Relaxed point defects in BaHgO2 (R-3m)

Each is one defect in a periodic cell, named by the atoms that it adds and removes. Nearby atoms may have rearranged, and its site needn't be the most stable one. Unless it was free, the lattice is the bulk crystal's, which may come from another functional.

Ba in place of one O atom (Ba13Hg12O23, charge +2), loosely relaxed in r2SCAN:
48
Lattice="-8.2524 2.3823 -6.4676 -2.0631 -8.338 -6.4676 -10.3156 1.1911 6.4676" pbc="T T T"
Hg -10.341 -3.75 -9.394
O -14.853 -3.359 -7.942
O -4.172 -7.02 -7.706
O -10.363 -3.9 -7.367
Ba -7.761 -4.702 -7.124
Ba -12.959 -4.709 -7.029
Ba -10.244 -1.101 -6.585
Ba -2.1 -8.271 -6.459
Ba -14.364 -1.147 -6.452
Ba -16.697 -4.677 -6.384
Ba -3.98 -4.741 -6.281
O -6.341 -5.845 -5.399
O -16.428 -2.266 -5.282
O -14.327 -5.79 -5.2
O -8.374 -2.742 -5.176
O -4.181 -2.3 -5.179
O -10.348 1.081 -5.194
O -6.319 1.132 -5.182
O -12.249 -2.67 -5.136
O -2.03 -5.984 -4.883
Ba -10.35 -4.327 -4.761
Hg -6.536 -5.777 -3.441
Hg -16.173 -2.207 -3.342
Hg -14.392 -5.812 -3.215
Hg -8.085 -2.41 -3.213
Hg -12.502 -2.347 -3.16
Hg -4.123 -2.336 -3.215
Hg -10.306 1.112 -3.222
Hg -6.297 1.1 -3.217
Hg -14.404 1.244 -3.227
Hg -10.322 -7.116 -3.082
O -16.041 -2.224 -1.373
O -8.106 -2.301 -1.253
O -18.537 1.202 -1.28
O -10.41 -5.913 -1.184
O -4.049 -2.401 -1.243
O -12.419 -2.27 -1.204
O -10.291 1.204 -1.24
O -6.226 1.16 -1.237
O -14.404 1.331 -1.237
Ba -16.435 0.073 -0.062
Ba -10.318 -3.604 0.002
Ba -8.259 -0.072 0.047
Ba -4.115 -0.002 0.006
Ba -12.395 0.063 0.09
O -10.362 -1.22 1.213
O -6.137 -1.221 1.254
Hg -10.304 -1.182 3.193

Ba in place of one O atom (Ba13Hg12O23, charge -2), loosely relaxed in r2SCAN:
48
Lattice="-8.2524 2.3823 -6.4676 -2.0631 -8.338 -6.4676 -10.3156 1.1911 6.4676" pbc="T T T"
Hg -10.438 -3.735 -9.67
O -14.39 -3.581 -7.826
O -10.337 -3.718 -7.698
O -6.215 -3.518 -7.663
Ba -16.633 -4.727 -6.694
Ba -12.498 -4.728 -6.47
Ba -8.141 -4.702 -6.506
Ba -10.29 -1.296 -6.403
Ba -6.213 -1.21 -6.293
O -14.557 -6.002 -5.378
O -6.086 -5.972 -5.318
O -10.307 1.217 -5.287
O -2.255 -6.079 -5.176
O -16.468 -2.539 -5.21
O -11.986 -2.709 -4.993
O -8.493 -2.639 -5.006
Hg -10.409 -6.716 -3.566
Hg -14.529 -5.975 -3.402
Hg -6.107 -5.944 -3.344
Hg -4.088 -2.468 -3.266
Hg -13.396 -1.829 -3.261
Hg -14.532 1.101 -3.301
Hg -10.264 1.231 -3.311
Hg -6.265 1.228 -3.254
Hg -16.364 -2.385 -3.208
Ba -10.237 -3.379 -3.076
Hg -7.103 -1.806 -3.124
O -14.509 -5.974 -1.421
O -10.367 -5.761 -1.444
O -12.035 -2.505 -1.354
O -4.065 -2.498 -1.257
O -14.579 1.172 -1.293
O -10.252 1.234 -1.325
O -8.455 -2.585 -1.244
O -18.49 1.146 -1.248
O -6.245 1.255 -1.24
Ba -12.367 -7.106 -0.188
Ba -14.307 -3.54 -0.225
Ba -8.288 -0.223 -0.214
Ba -12.388 -0.089 -0.221
Ba -4.155 -0.041 -0.112
Ba -6.242 -3.602 -0.026
Ba -10.353 -3.65 0.364
O -14.308 -1.269 1.194
O -6.223 -1.178 1.155
O -16.554 2.53 1.207
O -10.363 -1.115 1.262
Hg -10.276 -1.143 3.242

Ba in place of one O atom (Ba13Hg12O23, charge +3, atomic moments summing to 0.8 μB), loosely relaxed in r2SCAN:
48
Lattice="-8.2524 2.3823 -6.4676 -2.0631 -8.338 -6.4676 -10.3156 1.1911 6.4676" pbc="T T T"
Hg -10.28 -3.509 -9.79
O -14.832 -3.408 -7.947
O -10.324 -3.558 -7.808
O -4.175 -7.044 -7.726
O -8.17 -0.038 -7.671
Ba -12.672 -4.529 -7.222
Ba -8.057 -4.704 -6.944
Ba -2.139 -8.297 -6.429
Ba -10.258 -1.258 -6.403
Ba -16.349 -4.644 -6.179
O -6.285 -5.847 -5.413
O -16.5 -2.214 -5.251
O -13.907 -5.675 -5.161
O -12.397 -2.617 -5.184
O -10.278 1.119 -5.161
O -9.169 -3.455 -4.91
Ba -11.143 -4.895 -4.095
Hg -6.489 -5.79 -3.46
Hg -16.416 -2.133 -3.285
Hg -12.538 -2.077 -3.25
Hg -6.198 1.22 -3.276
Hg -14.331 -5.809 -3.211
Hg -4 -2.354 -3.185
Hg -14.202 1.171 -3.223
Hg -10.209 1.156 -3.191
Hg -8.509 -2.835 -3.14
O -10.569 -5.722 -1.7
O -8.115 -2.313 -1.288
O -16.363 -2.137 -1.31
O -12.395 -2.083 -1.283
O -6.214 1.145 -1.298
O -3.969 -2.464 -1.212
O -10.155 1.271 -1.202
O -14.314 1.422 -1.226
Ba -8.168 -0.135 -0.06
Ba -10.327 -3.515 -0.025
Ba -6.11 -3.53 -0.032
Ba -14.398 -3.437 0.024
Ba -4.072 -0.007 -0.028
Ba -16.294 0.162 -0.02
Ba -12.247 0.14 0.131
O -12.345 -4.698 1.177
O -16.467 2.518 1.213
O -10.274 -1.202 1.284
O -6.059 -1.24 1.271
O -14.37 -1.041 1.309
Hg -10.292 -1.277 3.271
Hg -8.015 0.686 3.896

Ba in place of one O atom (Ba13Hg12O23, charge +1, atomic moments summing to 0.8 μB), loosely relaxed in r2SCAN:
48
Lattice="-8.2524 2.3823 -6.4676 -2.0631 -8.338 -6.4676 -10.3156 1.1911 6.4676" pbc="T T T"
Hg -10.622 -3.414 -9.47
O -14.762 -3.364 -7.939
O -4.175 -7.041 -7.72
Ba -7.895 -4.756 -7.174
Ba -12.812 -4.759 -7.014
O -10.338 -4.068 -6.918
Ba -10.246 -1.226 -6.607
Ba -16.664 -4.642 -6.472
Ba -14.347 -1.17 -6.431
Ba -4.055 -4.743 -6.283
O -6.431 -5.858 -5.408
O -16.463 -2.263 -5.305
O -14.358 -5.754 -5.211
O -10.282 1.03 -5.24
O -6.259 1.163 -5.242
O -1.973 -5.994 -5.109
O -12.299 -2.584 -5.072
O -8.253 -2.631 -5.142
O -4.194 -2.313 -5.146
Ba -10.301 -4.185 -4.431
Hg -6.524 -5.779 -3.442
Hg -16.234 -2.197 -3.36
Hg -10.285 1.035 -3.266
Hg -6.237 1.047 -3.28
Hg -14.415 -5.794 -3.229
Hg -4.126 -2.362 -3.18
Hg -7.929 -2.291 -3.191
Hg -14.381 1.197 -3.212
Hg -12.62 -2.24 -3.119
O -16.114 -2.214 -1.393
O -10.38 -5.84 -1.345
O -6.171 1.049 -1.302
O -10.314 1.1 -1.282
O -18.538 1.151 -1.3
O -4.046 -2.407 -1.209
O -8.054 -2.272 -1.227
O -12.5 -2.229 -1.159
O -14.409 1.308 -1.228
Ba -12.379 -7.087 -0.049
Ba -10.335 -3.574 -0.039
Ba -16.458 0.039 -0.036
Ba -8.234 -0.042 0.035
Ba -4.087 -0.033 0.026
Ba -12.42 0.078 0.127
O -10.359 -1.215 1.195
O -6.114 -1.237 1.271
Hg -10.323 -1.238 3.175
Hg -8.264 1.134 3.329

Ba in place of one O atom (Ba13Hg12O23, charge -1, atomic moments summing to 0.7 μB), relaxed in r2SCAN:
48
Lattice="-8.2524 2.3823 -6.4676 -2.0631 -8.338 -6.4676 -10.3156 1.1911 6.4676" pbc="T T T"
Hg -10.447 -3.715 -9.629
O -14.383 -3.624 -7.832
O -10.357 -3.696 -7.656
O -6.188 -3.523 -7.699
O -8.185 -0.047 -7.71
Ba -16.618 -4.727 -6.685
Ba -12.504 -4.742 -6.467
Ba -8.143 -4.715 -6.527
Ba -10.278 -1.249 -6.407
Ba -6.186 -1.192 -6.331
O -14.562 -5.99 -5.355
O -6.121 -5.988 -5.319
O -10.303 1.234 -5.265
O -16.42 -2.496 -5.207
O -2.238 -6.068 -5.136
O -8.542 -2.672 -4.979
O -12.09 -2.62 -4.976
Hg -10.376 -6.727 -3.558
Hg -14.531 -5.981 -3.379
Hg -6.118 -5.983 -3.348
Hg -4.042 -2.466 -3.284
Hg -13.304 -1.949 -3.255
Hg -14.522 1.117 -3.333
Hg -10.261 1.256 -3.291
Hg -6.248 1.257 -3.255
Hg -16.396 -2.411 -3.22
Hg -7.109 -1.791 -3.188
Ba -10.171 -3.398 -3.053
O -14.493 -5.977 -1.402
O -10.348 -5.737 -1.434
O -12.14 -2.479 -1.369
O -8.496 -2.592 -1.252
O -4.031 -2.501 -1.282
O -14.561 1.161 -1.341
O -10.251 1.258 -1.304
O -6.256 1.257 -1.245
Ba -12.36 -7.099 -0.166
Ba -6.257 -3.591 -0.163
Ba -8.293 -0.231 -0.233
Ba -12.384 -0.051 -0.182
Ba -14.353 -3.576 -0.143
Ba -4.147 -0.049 -0.126
Ba -10.351 -3.652 0.376
O -6.212 -1.245 1.143
O -14.315 -1.256 1.181
O -16.528 2.525 1.21
O -10.377 -1.121 1.268
Hg -10.311 -1.153 3.247

Hg in place of one O atom (Ba12Hg13O23, charge +2), loosely relaxed in r2SCAN:
48
Lattice="-8.2524 2.3823 -6.4676 -2.0631 -8.338 -6.4676 -10.3156 1.1911 6.4676" pbc="T T T"
Hg -10.322 -3.681 -9.509
O -14.717 -3.478 -7.846
O -4.117 -7.16 -7.698
O -10.363 -3.732 -7.501
Ba -12.776 -4.798 -6.868
Ba -7.911 -4.758 -6.912
Ba -10.321 -1.069 -6.707
Ba -14.409 -1.171 -6.46
Ba -16.576 -4.819 -6.351
Ba -8.309 2.346 -6.354
O -6.256 -5.886 -5.315
O -16.434 -2.363 -5.263
O -14.365 -5.941 -5.189
O -12.189 -2.528 -5.237
O -8.458 -2.532 -5.24
O -10.393 1.065 -5.199
O -6.251 1.09 -5.164
O -2.014 -5.983 -5.006
Hg -10.326 -3.955 -4.926
Hg -6.394 -5.854 -3.351
Hg -4.184 -2.359 -3.262
Hg -16.29 -2.321 -3.306
Hg -14.387 -5.955 -3.207
Hg -12.377 -2.378 -3.229
Hg -8.221 -2.377 -3.242
Hg -10.342 1.065 -3.232
Hg -6.244 1.087 -3.201
Hg -14.445 1.187 -3.198
Hg -10.34 -5.66 -3.005
O -12.333 -2.394 -1.263
O -16.217 -2.321 -1.337
O -8.189 -2.349 -1.269
O -4.183 -2.343 -1.288
O -10.298 1.119 -1.253
O -18.505 1.214 -1.261
O -6.218 1.14 -1.224
O -14.409 1.193 -1.221
O -10.375 -6.087 -1.059
Ba -8.251 -0.071 -0.024
Ba -16.472 0.002 -0.026
Ba -4.134 -0.012 0.034
Ba -14.322 -3.611 0.067
Ba -10.303 -3.592 0.119
Ba -12.388 -0.036 0.052
O -14.476 -1.208 1.24
O -10.272 -1.173 1.263
O -6.227 -1.188 1.291
Hg -10.25 -1.155 3.234

Hg in place of one O atom (Ba12Hg13O23, charge -2), relaxed in r2SCAN:
48
Lattice="-8.2524 2.3823 -6.4676 -2.0631 -8.338 -6.4676 -10.3156 1.1911 6.4676" pbc="T T T"
Hg -10.279 -3.599 -9.667
O -14.405 -3.607 -7.814
O -10.258 -3.622 -7.684
O -8.282 -0.061 -7.749
Ba -16.472 -4.695 -6.565
Ba -12.524 -4.652 -6.644
Ba -8.05 -4.72 -6.507
Ba -10.301 -1.194 -6.471
Ba -4.108 -4.78 -6.408
O -6.103 -5.899 -5.341
O -16.464 -2.281 -5.286
O -12.468 -2.29 -5.333
O -8.131 -2.293 -5.302
O -14.388 -5.969 -5.238
O -10.292 1.139 -5.135
O -6.171 1.151 -5.139
Hg -10.316 -4.612 -3.634
Hg -7.457 -6.073 -3.37
Hg -14.354 -5.97 -3.259
Hg -16.443 -2.296 -3.316
Hg -12.447 -2.306 -3.34
Hg -8.194 -2.316 -3.316
Hg -4.048 -2.311 -3.292
Hg -14.349 1.154 -3.312
Hg -10.222 1.169 -3.164
Hg -6.231 1.158 -3.165
O -12.41 -2.335 -1.352
O -14.4 -5.958 -1.279
O -16.438 -2.339 -1.334
O -8.281 -2.3 -1.329
O -4.015 -2.31 -1.321
O -14.355 1.191 -1.314
O -10.157 1.197 -1.183
O -6.265 1.183 -1.18
O -10.365 -6.028 -1.13
Ba -6.17 -3.615 -0.272
Ba -10.358 -3.666 -0.15
Ba -12.338 0 -0.064
Ba -16.435 0.073 -0.092
Ba -18.536 3.556 -0.019
Ba -8.234 -0.146 0.093
Ba -4.077 0.074 0.102
O -10.408 -1.335 1.181
O -6.1 -1.319 1.163
O -14.41 -1.123 1.2
O -12.355 -4.78 1.295
Hg -10.36 -1.259 3.18
Hg -8.29 0.966 3.382

Hg in place of one O atom (Ba12Hg13O23, charge -4), loosely relaxed in r2SCAN:
48
Lattice="-8.2524 2.3823 -6.4676 -2.0631 -8.338 -6.4676 -10.3156 1.1911 6.4676" pbc="T T T"
Hg -10.394 -3.578 -9.652
O -4.182 -7.095 -7.746
O -14.487 -3.649 -7.749
O -10.39 -3.649 -7.671
O -8.317 0.033 -7.733
Ba -8.172 -4.621 -6.498
Ba -16.563 -4.772 -6.415
Ba -12.604 -4.721 -6.401
Ba -10.336 -1.171 -6.395
Ba -6.266 -1.145 -6.425
O -8.311 -2.31 -5.443
O -6.218 -5.966 -5.3
O -14.548 -5.938 -5.271
O -16.507 -2.288 -5.256
O -12.546 -2.271 -5.304
O -2.128 -5.895 -5.154
O -10.375 1.241 -5.156
O -6.308 1.201 -5.137
Hg -10.096 -4.31 -3.633
Hg -7.267 -2.936 -3.356
Hg -13.196 -5.868 -3.273
Hg -6.288 -5.882 -3.29
Hg -4.202 -2.401 -3.307
Hg -16.489 -2.304 -3.293
Hg -12.529 -2.321 -3.311
Hg -14.473 1.222 -3.309
Hg -10.331 -7.117 -3.153
Hg -6.33 1.197 -3.167
Hg -10.313 1.254 -3.183
O -4.049 -2.36 -1.307
O -16.521 -2.336 -1.313
O -12.477 -2.286 -1.325
O -14.495 1.184 -1.309
O -8.389 -2.25 -1.22
O -6.325 1.249 -1.187
O -10.261 1.276 -1.203
O -10.307 -5.983 -1.096
Ba -10.346 -3.577 -0.191
Ba -6.274 -3.493 -0.225
Ba -12.438 -7.045 -0.099
Ba -14.446 -3.607 -0.105
Ba -4.075 0.046 -0.148
Ba -8.315 -0.141 0.017
Ba -12.45 0.1 0.043
O -10.467 -1.253 1.221
O -14.46 -1.189 1.156
O -6.122 -1.225 1.161
Hg -10.412 -1.135 3.208

Hg in place of one O atom (Ba12Hg13O23, charge +1, atomic moments summing to 0.7 μB), relaxed in r2SCAN:
48
Lattice="-8.2524 2.3823 -6.4676 -2.0631 -8.338 -6.4676 -10.3156 1.1911 6.4676" pbc="T T T"
Ba -10.371 -5.929 -12.831
Hg -10.324 -3.532 -9.701
O -14.499 -3.585 -7.783
O -4.102 -7.112 -7.718
O -10.318 -3.555 -7.721
Ba -12.475 -4.66 -6.619
Ba -8.147 -4.623 -6.621
Ba -10.332 -1.127 -6.511
Ba -16.471 -4.742 -6.324
O -6.25 -5.867 -5.266
O -16.484 -2.292 -5.263
O -12.423 -2.327 -5.31
O -8.222 -2.298 -5.303
O -14.316 -5.948 -5.204
O -10.387 1.209 -5.168
O -6.204 1.224 -5.143
Hg -10.346 -4.724 -3.721
Hg -6.263 -5.915 -3.294
Hg -16.464 -2.272 -3.292
Hg -12.411 -2.316 -3.325
Hg -8.247 -2.321 -3.325
Hg -4.107 -2.306 -3.298
Hg -14.365 1.172 -3.285
Hg -14.351 -5.943 -3.225
Hg -10.3 1.218 -3.197
Hg -6.258 1.233 -3.168
O -10.304 -6.023 -1.272
O -12.371 -2.35 -1.345
O -8.29 -2.352 -1.342
O -16.47 -2.288 -1.314
O -4.113 -2.306 -1.323
O -18.563 1.273 -1.319
O -14.39 1.287 -1.299
O -10.216 1.24 -1.216
O -6.288 1.254 -1.185
Ba -10.346 -3.622 -0.079
Ba -6.184 -3.535 -0.114
Ba -8.269 -0.132 -0.055
Ba -12.359 0.022 -0.062
Ba -14.418 -3.513 -0.033
Ba -16.472 0.096 -0.028
Ba -4.132 0.053 -0.029
O -10.373 -1.277 1.181
O -6.165 -1.216 1.202
O -14.428 -1.12 1.195
O -12.399 -4.708 1.261
Hg -10.379 -1.233 3.164
Hg -8.246 0.808 3.658

Hg in place of one O atom (Ba12Hg13O23, charge -1, atomic moments summing to 0.7 μB), relaxed in r2SCAN:
48
Lattice="-8.2524 2.3823 -6.4676 -2.0631 -8.338 -6.4676 -10.3156 1.1911 6.4676" pbc="T T T"
Hg -10.304 -3.576 -9.694
O -14.479 -3.63 -7.803
O -8.275 -0.023 -7.764
O -10.303 -3.598 -7.711
Ba -12.521 -4.669 -6.647
Ba -16.515 -4.736 -6.465
Ba -8.125 -4.688 -6.548
Ba -10.309 -1.173 -6.472
Ba -4.124 -4.763 -6.435
O -6.187 -5.905 -5.31
O -16.478 -2.301 -5.27
O -12.458 -2.335 -5.326
O -8.153 -2.298 -5.307
O -14.355 -5.973 -5.23
O -10.305 1.17 -5.152
O -6.203 1.155 -5.136
Hg -10.302 -4.618 -3.625
Hg -14.36 -5.961 -3.251
Hg -7.084 -5.966 -3.328
Hg -16.463 -2.306 -3.3
Hg -12.46 -2.334 -3.334
Hg -8.189 -2.319 -3.321
Hg -4.073 -2.326 -3.295
Hg -14.331 1.111 -3.302
Hg -10.226 1.182 -3.18
Hg -6.255 1.165 -3.162
O -14.424 -5.94 -1.274
O -12.435 -2.363 -1.347
O -16.472 -2.349 -1.318
O -8.262 -2.316 -1.333
O -4.054 -2.329 -1.322
O -14.351 1.199 -1.306
O -10.319 -6.035 -1.179
O -10.159 1.203 -1.196
O -6.269 1.198 -1.178
Ba -10.351 -3.664 -0.151
Ba -6.185 -3.599 -0.203
Ba -12.336 -0.012 -0.064
Ba -16.448 0.071 -0.087
Ba -12.351 -7.144 -0.032
Ba -4.095 0.035 0.046
Ba -8.231 -0.155 0.069
O -10.38 -1.321 1.183
O -6.083 -1.336 1.173
O -14.417 -1.137 1.197
O -12.375 -4.756 1.268
Hg -10.344 -1.245 3.174
Hg -8.144 0.944 3.373

Hg in place of one O atom (Ba12Hg13O23, charge -3, atomic moments summing to 0.6 μB), loosely relaxed in r2SCAN:
48
Lattice="-8.2524 2.3823 -6.4676 -2.0631 -8.338 -6.4676 -10.3156 1.1911 6.4676" pbc="T T T"
Hg -10.268 -3.578 -9.682
O -14.421 -3.606 -7.855
O -10.26 -3.609 -7.701
O -8.304 -0.052 -7.717
Ba -12.529 -4.65 -6.682
Ba -16.475 -4.695 -6.586
Ba -8.049 -4.682 -6.465
Ba -4.1 -4.766 -6.417
Ba -10.275 -1.207 -6.385
O -12.486 -2.321 -5.352
O -14.394 -5.971 -5.268
O -6.089 -5.892 -5.35
O -16.445 -2.309 -5.285
O -8.088 -2.292 -5.329
O -10.268 1.197 -5.146
O -6.165 1.195 -5.135
Hg -10.475 -4.723 -3.704
Hg -7.478 -6.129 -3.387
Hg -14.331 -5.955 -3.287
Hg -8.724 -2.351 -3.29
Hg -16.423 -2.298 -3.316
Hg -12.404 -2.313 -3.349
Hg -4.006 -2.307 -3.285
Hg -14.308 1.13 -3.294
Hg -10.193 1.131 -3.168
Hg -6.234 1.185 -3.159
O -14.385 -5.937 -1.305
O -12.431 -2.353 -1.347
O -16.429 -2.32 -1.333
O -3.972 -2.304 -1.315
O -14.332 1.169 -1.291
O -8.221 -2.264 -1.22
O -10.133 1.183 -1.179
O -6.257 1.203 -1.176
O -10.349 -6 -1.148
Ba -6.163 -3.601 -0.308
Ba -10.313 -3.625 -0.188
Ba -12.315 -0.018 -0.086
Ba -12.332 -7.14 -0.046
Ba -16.451 0.077 -0.048
Ba -8.211 -0.144 0.127
Ba -4.063 0.088 0.094
O -10.418 -1.333 1.209
O -6.037 -1.336 1.177
O -14.38 -1.121 1.207
O -12.336 -4.758 1.279
Hg -10.362 -1.255 3.21
Hg -8.24 0.888 3.408
